Relaxed structures from a DFT study of Co at the Σ7 (111) twist grain boundary in fcc Cu

They can include metastable forms and reference structures, such as a clean host or a free molecule. Learned potentials proposed many of the starting structures, and made any amorphous part.

A periodic cell (CoCu272, net moment 1.9 μB), relaxed in r2SCAN with the first 42 atoms held:
273
Lattice="10.0342 5.7932 0 -10.0342 5.7932 0 0.9193 1.8469 27.0566" pbc="T T T"
Cu -2.649 2.04 0.041
Cu -4.966 2.892 0.038
Cu 1.723 2.892 0.038
Cu -0.711 3.716 0.015
Cu 5.978 3.716 0.015
Cu -7.898 6.226 0.034
Cu -1.209 6.226 0.034
Cu 5.481 6.226 0.034
Cu -5.994 7.833 0.041
Cu 0.696 7.833 0.041
Cu -1.621 8.685 0.038
Cu 2.634 9.509 0.015
Cu -0.296 1.278 0.087
Cu -3.052 4.601 0.088
Cu 3.637 4.601 0.088
Cu -5.489 5.315 0.107
Cu 1.201 5.315 0.107
Cu 7.89 5.315 0.107
Cu -3.64 7.071 0.087
Cu 3.049 7.071 0.087
Cu 0.293 10.394 0.088
Cu 1.228 2.668 24.914
Cu -2.705 5.989 24.91
Cu 3.984 5.988 24.91
Cu -4.551 7.746 24.891
Cu 2.138 7.746 24.891
Cu 8.828 7.746 24.891
Cu -2.117 8.461 24.914
Cu 4.572 8.461 24.914
Cu 0.64 11.782 24.91
Cu 3.565 3.552 24.982
Cu -0.69 4.374 24.962
Cu -5.063 5.232 24.956
Cu 1.626 5.232 24.956
Cu -6.964 6.836 24.963
Cu -0.274 6.836 24.963
Cu 6.415 6.836 24.963
Cu 0.22 9.345 24.982
Cu 6.91 9.345 24.982
Cu -4.034 10.167 24.962
Cu 2.655 10.167 24.962
Cu -1.718 11.024 24.956
Cu 2.633 1.785 2.12
Cu 0.251 2.63 2.112
Cu -2.138 3.434 2.109
Cu 4.551 3.434 2.109
Cu -4.521 4.264 2.135
Cu 2.168 4.264 2.135
Cu -6.939 5.096 2.116
Cu -0.25 5.096 2.115
Cu 6.44 5.096 2.116
Cu -9.315 5.941 2.131
Cu -2.626 5.941 2.131
Cu 4.064 5.941 2.131
Cu -5.021 6.749 2.133
Cu 1.668 6.748 2.133
Cu 8.358 6.749 2.134
Cu -0.711 7.578 2.12
Cu 5.978 7.578 2.12
Cu -3.094 8.424 2.112
Cu 3.596 8.423 2.112
Cu 1.207 9.227 2.109
Cu -1.176 10.057 2.135
Cu 1.199 1.513 4.184
Cu -1.187 2.336 4.182
Cu -3.574 3.16 4.185
Cu 3.115 3.16 4.185
Cu -5.968 3.993 4.184
Cu 0.721 3.994 4.183
Cu -1.671 4.817 4.181
Cu 5.019 4.817 4.181
Cu -4.056 5.646 4.191
Cu 2.633 5.646 4.191
Cu 9.323 5.646 4.191
Cu -6.449 6.471 4.186
Cu 0.241 6.471 4.186
Cu 6.93 6.471 4.187
Cu -2.145 7.307 4.183
Cu 4.544 7.306 4.184
Cu -4.531 8.13 4.181
Cu 2.158 8.129 4.181
Cu -0.229 8.953 4.185
Cu -2.623 9.787 4.184
Cu 1.674 10.61 4.181
Cu -0.236 1.23 6.248
Cu 1.675 2.884 6.247
Cu -0.715 3.712 6.246
Cu -3.104 4.537 6.248
Cu 3.587 4.537 6.248
Cu -5.491 5.366 6.249
Cu -7.883 6.194 6.245
Cu -1.192 6.194 6.245
Cu 5.497 6.193 6.246
Cu -3.579 7.024 6.247
Cu 3.109 7.023 6.247
Cu -5.968 7.848 6.248
Cu 0.72 7.848 6.249
Cu 7.41 7.848 6.25
Cu -1.669 8.677 6.248
Cu 5.02 8.677 6.248
Cu -4.059 9.506 6.247
Cu 2.629 9.505 6.245
Cu 0.241 10.331 6.249
Cu 1.198 5.366 6.25
Cu 7.888 5.367 6.251
Cu 0.234 2.608 8.311
Cu -2.153 3.431 8.314
Cu 4.537 3.429 8.316
Cu -4.54 4.256 8.314
Cu 2.151 4.256 8.311
Cu -6.925 5.088 8.309
Cu -0.235 5.089 8.31
Cu 6.454 5.089 8.31
Cu -2.626 5.914 8.304
Cu 4.062 5.913 8.305
Cu -5.012 6.744 8.314
Cu 1.676 6.744 8.315
Cu 8.366 6.743 8.315
Cu -7.405 7.567 8.311
Cu -0.716 7.567 8.312
Cu 5.974 7.567 8.312
Cu -3.108 8.402 8.31
Cu 3.58 8.399 8.31
Cu 1.192 9.223 8.313
Cu -1.193 10.048 8.312
Cu 0.719 11.708 8.307
Cu 1.182 1.505 10.363
Cu -1.202 2.334 10.387
Cu -3.59 3.136 10.386
Cu 3.1 3.14 10.385
Cu 0.717 3.984 10.376
Cu -1.662 4.811 10.363
Cu 5.027 4.813 10.363
Cu -4.057 5.618 10.366
Cu 2.631 5.621 10.366
Co -6.436 6.463 10.384
Cu 0.255 6.465 10.381
Cu 6.945 6.465 10.38
Cu -2.162 7.296 10.361
Cu 4.527 7.296 10.361
Cu -4.543 8.128 10.388
Cu 2.143 8.126 10.388
Cu -0.247 8.93 10.385
Cu -2.627 9.777 10.377
Cu 4.061 9.773 10.377
Cu 1.679 10.604 10.364
Cu -0.714 11.414 10.366
Cu -3.042 4.49 12.413
Cu 3.646 4.492 12.413
Cu -7.89 6.245 12.395
Cu -1.194 6.246 12.389
Cu 5.496 6.245 12.388
Cu -3.632 6.96 12.408
Cu 3.059 6.96 12.409
Cu 9.745 6.96 12.41
Cu 0.297 10.281 12.412
Cu 1.626 2.876 12.458
Cu -0.691 3.727 12.455
Cu -5.475 5.336 12.466
Cu 1.215 5.336 12.463
Cu 7.903 5.335 12.464
Cu -5.975 7.847 12.483
Cu 0.716 7.846 12.481
Cu 7.404 7.847 12.481
Cu -1.721 8.668 12.459
Cu 4.969 8.669 12.46
Cu -4.036 9.521 12.457
Cu 2.653 9.523 12.454
Cu 0.274 1.637 14.646
Cu 2.634 2.391 14.601
Cu -1.74 3.248 14.59
Cu 0.694 4.072 14.57
Cu -3.658 4.954 14.639
Cu 3.031 4.954 14.639
Cu -5.5 6.58 14.595
Cu 1.188 6.579 14.592
Cu 7.877 6.579 14.591
Cu -3.071 7.431 14.645
Cu 3.617 7.431 14.646
Cu -0.711 8.184 14.599
Cu 5.978 8.185 14.599
Cu -5.085 9.043 14.592
Cu 1.604 9.042 14.59
Cu -2.65 9.865 14.572
Cu 4.039 9.864 14.573
Cu -0.311 10.749 14.639
Cu -1.227 5.671 14.664
Cu 5.463 5.672 14.664
Cu 2.12 11.464 14.67
Cu -0.267 2.994 16.669
Cu 2.123 3.797 16.667
Cu -2.185 4.626 16.693
Cu 4.505 4.627 16.694
Cu -6.455 5.459 16.676
Cu 0.233 5.459 16.673
Cu 6.922 5.459 16.673
Cu -4.078 6.303 16.687
Cu 2.61 6.303 16.686
Cu 9.299 6.303 16.687
Cu -8.374 7.112 16.693
Cu -1.684 7.113 16.692
Cu 5.005 7.113 16.691
Cu -5.993 7.942 16.679
Cu 0.697 7.941 16.678
Cu 7.386 7.942 16.678
Cu -3.612 8.787 16.67
Cu 3.077 8.788 16.67
Cu -1.221 9.59 16.666
Cu 5.468 9.59 16.668
Cu 1.159 10.419 16.695
Cu 1.172 2.708 18.741
Cu -3.13 3.531 18.748
Cu 3.559 3.531 18.747
Cu -0.736 4.364 18.744
Cu 5.953 4.364 18.744
Cu -5.032 5.19 18.742
Cu 1.656 5.19 18.742
Cu -6.946 6.843 18.748
Cu -0.256 6.842 18.746
Cu 6.433 6.842 18.746
Cu -4.559 7.677 18.743
Cu 2.13 7.677 18.742
Cu 8.819 7.677 18.743
Cu -2.172 8.502 18.74
Cu 4.517 8.502 18.741
Cu 0.214 9.323 18.748
Cu 2.609 10.157 18.745
Cu -1.688 10.982 18.742
Cu -2.647 6.017 18.75
Cu 4.042 6.017 18.751
Cu 0.697 11.81 18.751
Cu -1.695 3.26 20.811
Cu 0.7 4.093 20.807
Cu -3.603 4.915 20.814
Cu 3.087 4.916 20.814
Cu -1.216 5.74 20.812
Cu 5.473 5.74 20.812
Cu -5.519 6.574 20.808
Cu 1.17 6.574 20.808
Cu 7.86 6.574 20.808
Cu -3.128 7.4 20.804
Cu 3.562 7.4 20.805
Cu 10.251 7.4 20.804
Cu -7.432 8.227 20.813
Cu -0.743 8.227 20.813
Cu 5.947 8.227 20.812
Cu -5.04 9.053 20.811
Cu 1.65 9.053 20.811
Cu -2.646 9.886 20.807
Cu 4.044 9.886 20.808
Cu -0.258 10.709 20.814
Cu 2.129 11.533 20.812
Cu -0.246 2.997 22.861
Cu 2.136 3.827 22.888
Cu -2.164 4.63 22.886
Cu 4.526 4.63 22.885
Cu 0.218 5.475 22.876
Cu 6.907 5.475 22.876
Cu -4.091 6.305 22.863
Cu 2.598 6.305 22.863
Cu -8.386 7.113 22.867
Cu -1.696 7.113 22.867
Cu 4.993 7.113 22.868
Cu -6.009 7.957 22.881
Cu 0.681 7.957 22.881
Cu 7.37 7.957 22.881
Cu -3.591 8.79 22.861
Cu 3.099 8.79 22.862
Cu -1.209 9.62 22.887
Cu 5.481 9.62 22.888
Cu 1.181 10.423 22.886
Cu 3.562 11.268 22.876
Cu -0.746 12.098 22.863

A periodic cell (CoCu272, net moment 1.9 μB), relaxed in r2SCAN with the first 42 atoms held:
273
Lattice="10.0342 5.7932 0 -10.0342 5.7932 0 0.9193 1.8469 27.0566" pbc="T T T"
Cu -2.649 2.04 0.041
Cu -4.966 2.892 0.038
Cu 1.723 2.892 0.038
Cu -0.711 3.716 0.015
Cu 5.978 3.716 0.015
Cu -7.898 6.226 0.034
Cu -1.209 6.226 0.034
Cu 5.481 6.226 0.034
Cu -5.994 7.833 0.041
Cu 0.696 7.833 0.041
Cu -1.621 8.685 0.038
Cu 2.634 9.509 0.015
Cu -0.296 1.278 0.087
Cu -3.052 4.601 0.088
Cu 3.637 4.601 0.088
Cu -5.489 5.315 0.107
Cu 1.201 5.315 0.107
Cu 7.89 5.315 0.107
Cu -3.64 7.071 0.087
Cu 3.049 7.071 0.087
Cu 0.293 10.394 0.088
Cu 1.228 2.668 24.914
Cu -2.705 5.989 24.91
Cu 3.984 5.988 24.91
Cu -4.551 7.746 24.891
Cu 2.138 7.746 24.891
Cu 8.828 7.746 24.891
Cu -2.117 8.461 24.914
Cu 4.572 8.461 24.914
Cu 0.64 11.782 24.91
Cu 3.565 3.552 24.982
Cu -0.69 4.374 24.962
Cu -5.063 5.232 24.956
Cu 1.626 5.232 24.956
Cu -6.964 6.836 24.963
Cu -0.274 6.836 24.963
Cu 6.415 6.836 24.963
Cu 0.22 9.345 24.982
Cu 6.91 9.345 24.982
Cu -4.034 10.167 24.962
Cu 2.655 10.167 24.962
Cu -1.718 11.024 24.956
Cu 2.634 1.785 2.12
Cu 0.252 2.63 2.111
Cu -2.137 3.433 2.109
Cu 4.552 3.433 2.109
Cu -4.52 4.264 2.135
Cu 2.169 4.263 2.135
Cu -6.938 5.096 2.116
Cu -0.249 5.096 2.115
Cu 6.441 5.096 2.116
Cu -9.314 5.941 2.131
Cu -2.625 5.941 2.131
Cu 4.065 5.941 2.131
Cu -5.02 6.749 2.133
Cu 1.669 6.749 2.133
Cu 8.358 6.748 2.133
Cu -0.711 7.578 2.12
Cu 5.978 7.578 2.12
Cu -3.093 8.423 2.112
Cu 3.596 8.423 2.112
Cu 1.207 9.226 2.109
Cu -1.176 10.057 2.135
Cu 1.201 1.512 4.184
Cu -1.185 2.335 4.181
Cu -3.572 3.159 4.185
Cu 3.117 3.159 4.186
Cu -5.966 3.993 4.184
Cu 0.723 3.992 4.184
Cu -1.669 4.816 4.181
Cu 5.02 4.816 4.181
Cu -4.055 5.645 4.191
Cu 2.635 5.645 4.191
Cu 9.324 5.645 4.191
Cu -6.447 6.47 4.186
Cu 0.242 6.47 4.186
Cu 6.931 6.47 4.185
Cu -2.144 7.305 4.184
Cu 4.546 7.305 4.184
Cu -4.53 8.129 4.182
Cu 2.159 8.129 4.181
Cu -0.228 8.952 4.185
Cu -2.622 9.786 4.184
Cu 1.676 10.609 4.181
Cu -0.233 1.228 6.248
Cu 1.678 2.882 6.248
Cu -0.712 3.71 6.245
Cu -3.101 4.536 6.248
Cu 3.588 4.536 6.248
Cu 1.201 5.365 6.25
Cu 7.889 5.366 6.249
Cu -7.879 6.193 6.245
Cu -1.19 6.193 6.244
Cu 5.499 6.193 6.246
Cu -3.578 7.022 6.247
Cu 3.112 7.022 6.247
Cu -5.966 7.847 6.25
Cu 0.723 7.847 6.248
Cu 7.412 7.847 6.248
Cu -1.667 8.676 6.247
Cu 5.023 8.676 6.247
Cu -4.058 9.505 6.246
Cu 2.633 9.505 6.246
Cu 0.244 10.329 6.247
Cu -5.488 5.366 6.25
Cu 0.239 2.606 8.311
Cu -2.149 3.429 8.312
Cu 4.54 3.43 8.315
Cu -4.535 4.253 8.312
Cu 2.153 4.252 8.312
Cu -6.92 5.088 8.31
Cu -0.233 5.087 8.308
Cu 6.457 5.088 8.31
Cu -2.624 5.914 8.305
Cu 4.064 5.912 8.305
Cu -5.009 6.743 8.315
Cu 1.68 6.741 8.312
Cu 8.369 6.742 8.313
Cu -7.402 7.565 8.312
Cu -0.713 7.566 8.309
Cu 5.977 7.565 8.31
Cu -3.107 8.4 8.31
Cu 3.584 8.399 8.309
Cu 1.197 9.223 8.311
Cu -1.191 10.047 8.31
Cu 0.722 11.705 8.305
Cu 1.187 1.501 10.361
Cu -1.197 2.332 10.386
Cu -3.587 3.135 10.384
Cu 3.103 3.135 10.385
Cu 0.72 3.981 10.377
Cu -1.662 4.807 10.359
Cu 5.029 4.809 10.363
Cu -4.053 5.618 10.366
Cu 2.632 5.617 10.367
Cu -6.429 6.462 10.38
Cu 0.257 6.463 10.377
Cu 6.95 6.463 10.379
Cu -2.157 7.298 10.361
Cu 4.535 7.293 10.358
Cu -4.541 8.125 10.387
Cu 2.149 8.122 10.385
Cu -0.24 8.931 10.381
Cu -2.624 9.775 10.377
Cu 4.066 9.773 10.376
Cu 1.688 10.6 10.364
Cu -0.71 11.413 10.363
Cu -3.042 4.486 12.411
Cu 3.649 4.486 12.414
Cu -7.876 6.243 12.389
Cu -1.192 6.239 12.382
Cu 5.505 6.241 12.387
Cu -3.625 6.958 12.408
Cu 3.07 6.955 12.403
Cu 9.754 6.959 12.406
Cu 0.305 10.285 12.408
Cu 1.629 2.874 12.458
Cu -0.688 3.723 12.456
Cu -5.469 5.334 12.464
Cu 1.217 5.335 12.468
Cu 7.91 5.335 12.464
Cu -5.969 7.844 12.48
Co 0.72 7.843 12.485
Cu 7.41 7.844 12.481
Cu -1.713 8.67 12.462
Cu 4.975 8.667 12.458
Cu -4.032 9.517 12.455
Cu 2.659 9.514 12.458
Cu 0.269 1.639 14.645
Cu 2.632 2.394 14.599
Cu -1.743 3.25 14.591
Cu 0.693 4.073 14.573
Cu -3.659 4.956 14.637
Cu 3.033 4.955 14.641
Cu -5.505 6.579 14.591
Cu 1.19 6.579 14.6
Cu 7.875 6.579 14.592
Cu -3.079 7.431 14.649
Cu 3.611 7.436 14.643
Cu -0.715 8.181 14.604
Cu 5.977 8.185 14.6
Cu -5.087 9.044 14.59
Cu 1.599 9.048 14.593
Cu -2.654 9.865 14.572
Cu 4.036 9.868 14.572
Cu -0.317 10.746 14.635
Cu -1.226 5.674 14.662
Cu 5.459 5.674 14.664
Cu 2.114 11.471 14.668
Cu -0.27 2.995 16.669
Cu 2.12 3.799 16.667
Cu -2.187 4.628 16.691
Cu 4.503 4.627 16.693
Cu -6.46 5.46 16.674
Cu 0.23 5.46 16.677
Cu 6.92 5.46 16.673
Cu -4.083 6.302 16.687
Cu 2.609 6.303 16.69
Cu 9.298 6.303 16.685
Cu -8.377 7.115 16.692
Cu -1.688 7.112 16.694
Cu 5.002 7.114 16.69
Cu -5.995 7.942 16.678
Cu 0.695 7.942 16.683
Cu 7.384 7.942 16.679
Cu -3.614 8.788 16.671
Cu 3.075 8.789 16.671
Cu -1.224 9.591 16.668
Cu 5.465 9.591 16.665
Cu 1.157 10.421 16.695
Cu 1.17 2.709 18.741
Cu -3.132 3.531 18.746
Cu 3.558 3.532 18.747
Cu -0.738 4.364 18.744
Cu 5.952 4.365 18.744
Cu -5.035 5.19 18.742
Cu 1.655 5.19 18.744
Cu -6.948 6.843 18.747
Cu -0.259 6.843 18.749
Cu 6.431 6.843 18.746
Cu -4.561 7.678 18.743
Cu 2.129 7.677 18.745
Cu 8.818 7.677 18.742
Cu -2.174 8.502 18.742
Cu 4.515 8.502 18.741
Cu 0.213 9.325 18.749
Cu 2.607 10.158 18.745
Cu -1.69 10.984 18.742
Cu -2.65 6.017 18.751
Cu 4.041 6.017 18.751
Cu 0.695 11.812 18.751
Cu -1.696 3.26 20.811
Cu 0.698 4.093 20.808
Cu -3.604 4.915 20.814
Cu 3.086 4.916 20.815
Cu -1.218 5.74 20.813
Cu 5.473 5.74 20.812
Cu -5.52 6.575 20.808
Cu 1.169 6.575 20.809
Cu 7.859 6.575 20.807
Cu -3.129 7.4 20.805
Cu 3.561 7.4 20.805
Cu 10.25 7.401 20.805
Cu -7.433 8.228 20.813
Cu -0.744 8.228 20.814
Cu 5.946 8.227 20.812
Cu -5.041 9.053 20.811
Cu 1.649 9.053 20.812
Cu -2.647 9.887 20.808
Cu 4.043 9.886 20.808
Cu -0.259 10.709 20.815
Cu 2.127 11.534 20.812
Cu -0.247 2.997 22.862
Cu 2.135 3.827 22.888
Cu -2.164 4.63 22.885
Cu 4.525 4.63 22.886
Cu 0.217 5.475 22.876
Cu 6.907 5.476 22.876
Cu -4.092 6.305 22.863
Cu 2.598 6.305 22.864
Cu -8.386 7.114 22.867
Cu -1.697 7.113 22.868
Cu 4.993 7.114 22.867
Cu -6.009 7.958 22.881
Cu 0.68 7.958 22.882
Cu 7.369 7.958 22.881
Cu -3.591 8.79 22.861
Cu 3.098 8.79 22.862
Cu -1.21 9.62 22.888
Cu 5.48 9.62 22.888
Cu 1.181 10.423 22.886
Cu 3.562 11.269 22.876
Cu -0.747 12.098 22.863

A periodic cell (CoCu272, net moment 1.9 μB), relaxed in r2SCAN with the first 42 atoms held:
273
Lattice="10.0342 5.7932 0 -10.0342 5.7932 0 0.9193 1.8469 27.0566" pbc="T T T"
Cu -2.649 2.04 0.041
Cu -4.966 2.892 0.038
Cu 1.723 2.892 0.038
Cu -0.711 3.716 0.015
Cu 5.978 3.716 0.015
Cu -7.898 6.226 0.034
Cu -1.209 6.226 0.034
Cu 5.481 6.226 0.034
Cu -5.994 7.833 0.041
Cu 0.696 7.833 0.041
Cu -1.621 8.685 0.038
Cu 2.634 9.509 0.015
Cu -0.296 1.278 0.087
Cu -3.052 4.601 0.088
Cu 3.637 4.601 0.088
Cu -5.489 5.315 0.107
Cu 1.201 5.315 0.107
Cu 7.89 5.315 0.107
Cu -3.64 7.071 0.087
Cu 3.049 7.071 0.087
Cu 0.293 10.394 0.088
Cu 1.228 2.668 24.914
Cu -2.705 5.989 24.91
Cu 3.984 5.988 24.91
Cu -4.551 7.746 24.891
Cu 2.138 7.746 24.891
Cu 8.828 7.746 24.891
Cu -2.117 8.461 24.914
Cu 4.572 8.461 24.914
Cu 0.64 11.782 24.91
Cu 3.565 3.552 24.982
Cu -0.69 4.374 24.962
Cu -5.063 5.232 24.956
Cu 1.626 5.232 24.956
Cu -6.964 6.836 24.963
Cu -0.274 6.836 24.963
Cu 6.415 6.836 24.963
Cu 0.22 9.345 24.982
Cu 6.91 9.345 24.982
Cu -4.034 10.167 24.962
Cu 2.655 10.167 24.962
Cu -1.718 11.024 24.956
Cu 2.634 1.785 2.12
Cu 0.252 2.63 2.112
Cu -2.137 3.434 2.109
Cu 4.552 3.434 2.109
Cu -4.52 4.264 2.135
Cu 2.169 4.264 2.135
Cu -6.938 5.096 2.115
Cu -0.249 5.096 2.116
Cu 6.441 5.096 2.116
Cu -9.314 5.941 2.131
Cu -2.625 5.941 2.13
Cu 4.065 5.941 2.131
Cu -5.02 6.749 2.133
Cu 1.669 6.749 2.133
Cu 8.358 6.749 2.134
Cu -0.711 7.578 2.12
Cu 5.979 7.578 2.12
Cu -3.093 8.424 2.112
Cu 3.596 8.424 2.111
Cu 1.207 9.227 2.109
Cu -1.175 10.057 2.135
Cu 1.201 1.513 4.184
Cu -1.185 2.337 4.182
Cu -3.572 3.16 4.185
Cu 3.117 3.16 4.185
Cu -5.966 3.994 4.183
Cu 0.723 3.994 4.184
Cu -1.669 4.817 4.181
Cu 5.02 4.817 4.181
Cu -4.055 5.646 4.19
Cu 2.635 5.646 4.191
Cu 9.324 5.647 4.191
Cu -6.447 6.471 4.186
Cu 0.243 6.471 4.186
Cu 6.932 6.471 4.186
Cu -2.144 7.306 4.184
Cu 4.546 7.306 4.184
Cu -4.53 8.13 4.182
Cu 2.159 8.13 4.181
Cu -0.228 8.953 4.185
Cu -2.622 9.787 4.184
Cu 1.675 10.611 4.18
Cu -0.234 1.231 6.247
Cu 1.677 2.884 6.248
Cu -0.712 3.713 6.247
Cu -3.101 4.537 6.247
Cu 3.588 4.537 6.248
Cu -5.489 5.367 6.249
Cu -7.88 6.194 6.245
Cu -1.19 6.194 6.245
Cu 5.499 6.194 6.245
Cu -3.578 7.024 6.247
Cu 3.111 7.023 6.247
Cu -5.967 7.848 6.249
Cu 0.723 7.848 6.249
Cu 7.413 7.848 6.249
Cu -1.667 8.677 6.248
Cu 5.022 8.677 6.247
Cu -4.057 9.506 6.247
Cu 2.632 9.506 6.245
Cu 0.243 10.331 6.247
Cu 1.2 5.366 6.251
Cu 7.89 5.367 6.251
Cu 0.238 2.608 8.311
Cu -2.149 3.432 8.314
Cu 4.54 3.431 8.314
Cu -4.535 4.255 8.31
Cu 2.154 4.255 8.313
Cu -6.922 5.09 8.308
Cu -0.232 5.09 8.311
Cu 6.457 5.09 8.31
Cu -2.623 5.915 8.304
Cu 4.065 5.914 8.304
Cu -5.01 6.744 8.312
Cu 1.68 6.743 8.314
Cu 8.369 6.744 8.315
Cu -7.403 7.568 8.312
Cu -0.712 7.567 8.312
Cu 5.977 7.567 8.31
Cu -3.106 8.401 8.31
Cu 3.583 8.401 8.309
Cu 1.195 9.225 8.312
Cu -1.191 10.048 8.312
Cu 0.72 11.709 8.304
Cu 1.187 1.503 10.362
Cu -1.198 2.334 10.387
Cu -3.587 3.138 10.384
Cu 3.103 3.138 10.385
Cu 0.721 3.983 10.375
Cu -1.66 4.812 10.364
Cu 5.03 4.811 10.362
Cu -4.053 5.62 10.362
Cu 2.635 5.62 10.367
Cu -6.43 6.465 10.377
Cu 0.26 6.465 10.38
Cu 6.949 6.465 10.379
Cu -2.157 7.297 10.36
Cu 4.531 7.296 10.359
Cu -4.542 8.126 10.386
Cu 2.147 8.127 10.384
Cu -0.241 8.931 10.384
Cu -2.624 9.776 10.376
Cu 4.065 9.776 10.371
Cu 1.684 10.606 10.36
Cu -0.711 11.414 10.365
Cu -3.041 4.488 12.415
Cu 3.65 4.492 12.412
Cu -7.873 6.245 12.391
Cu -1.188 6.245 12.389
Cu 5.501 6.242 12.386
Cu -3.621 6.96 12.404
Cu 3.063 6.963 12.41
Cu 9.755 6.959 12.408
Cu 2.655 9.523 12.448
Cu 0.302 10.286 12.408
Cu 1.629 2.877 12.457
Cu -0.688 3.726 12.454
Cu -5.465 5.337 12.457
Cu 1.219 5.335 12.463
Cu 7.908 5.336 12.464
Cu -5.968 7.847 12.479
Cu 0.719 7.847 12.48
Cu 7.408 7.845 12.481
Cu -1.715 8.671 12.458
Cu 4.971 8.667 12.456
Cu -4.032 9.518 12.456
Cu 0.267 1.64 14.647
Cu 2.63 2.392 14.599
Cu -1.742 3.251 14.589
Cu 0.691 4.073 14.571
Cu -3.657 4.956 14.642
Cu 3.028 4.952 14.639
Cu -5.508 6.578 14.587
Cu 1.185 6.578 14.59
Cu 7.875 6.579 14.591
Cu -3.077 7.433 14.645
Cu -0.714 8.184 14.599
Cu 5.976 8.187 14.597
Cu -5.088 9.044 14.59
Cu 1.604 9.041 14.585
Cu -2.653 9.866 14.572
Co 4.035 9.865 14.568
Cu -0.317 10.747 14.637
Cu -1.229 5.673 14.665
Cu 5.46 5.672 14.664
Cu 3.612 7.426 14.651
Cu 2.11 11.469 14.669
Cu -0.271 2.995 16.67
Cu 2.12 3.796 16.667
Cu -2.185 4.628 16.695
Cu 4.502 4.627 16.692
Cu -6.462 5.459 16.676
Cu 0.231 5.46 16.674
Cu 6.92 5.46 16.673
Cu -4.086 6.304 16.685
Cu 2.607 6.299 16.689
Cu 9.297 6.302 16.686
Cu -8.379 7.115 16.695
Cu -1.689 7.113 16.691
Cu 5.004 7.115 16.692
Cu -5.996 7.941 16.677
Cu 0.695 7.941 16.677
Cu 7.384 7.942 16.678
Cu -3.615 8.788 16.669
Cu 3.076 8.785 16.673
Cu -1.225 9.59 16.666
Cu 5.466 9.593 16.669
Cu 1.158 10.416 16.691
Cu 1.17 2.709 18.742
Cu -3.131 3.531 18.749
Cu 3.557 3.531 18.747
Cu -0.738 4.364 18.745
Cu 5.951 4.365 18.743
Cu -5.035 5.19 18.744
Cu 1.654 5.189 18.743
Cu -2.651 6.017 18.749
Cu -6.949 6.843 18.748
Cu -0.259 6.842 18.746
Cu 6.432 6.843 18.747
Cu -4.562 7.678 18.742
Cu 2.127 7.676 18.745
Cu 8.818 7.676 18.742
Cu -2.175 8.501 18.74
Cu 4.515 8.501 18.743
Cu 0.212 9.323 18.747
Cu 2.606 10.157 18.746
Cu -1.69 10.982 18.741
Cu 0.695 11.809 18.75
Cu 4.041 6.018 18.75
Cu -1.696 3.259 20.812
Cu 0.698 4.093 20.808
Cu -3.604 4.915 20.815
Cu 3.085 4.916 20.814
Cu -1.218 5.74 20.811
Cu 5.472 5.74 20.812
Cu -5.52 6.575 20.808
Cu 1.168 6.574 20.809
Cu 7.859 6.574 20.808
Cu -3.129 7.4 20.805
Cu 3.56 7.4 20.805
Cu 10.25 7.399 20.804
Cu -7.433 8.228 20.814
Cu -0.745 8.227 20.812
Cu 5.946 8.227 20.813
Cu -5.041 9.053 20.811
Cu 1.648 9.053 20.811
Cu -2.647 9.886 20.807
Cu 4.043 9.886 20.808
Cu -0.26 10.708 20.814
Cu 2.127 11.533 20.812
Cu -0.246 2.996 22.862
Cu 2.135 3.827 22.888
Cu -2.165 4.63 22.886
Cu 4.525 4.63 22.886
Cu 0.216 5.475 22.876
Cu 6.906 5.475 22.876
Cu -4.092 6.305 22.863
Cu 2.597 6.305 22.863
Cu -8.386 7.113 22.867
Cu -1.697 7.113 22.867
Cu 4.993 7.113 22.868
Cu -6.009 7.958 22.881
Cu 0.679 7.957 22.881
Cu 7.369 7.957 22.881
Cu -3.591 8.79 22.861
Cu 3.098 8.79 22.862
Cu -1.21 9.62 22.887
Cu 5.48 9.62 22.888
Cu 1.18 10.423 22.886
Cu 3.562 11.268 22.876
Cu -0.747 12.098 22.863
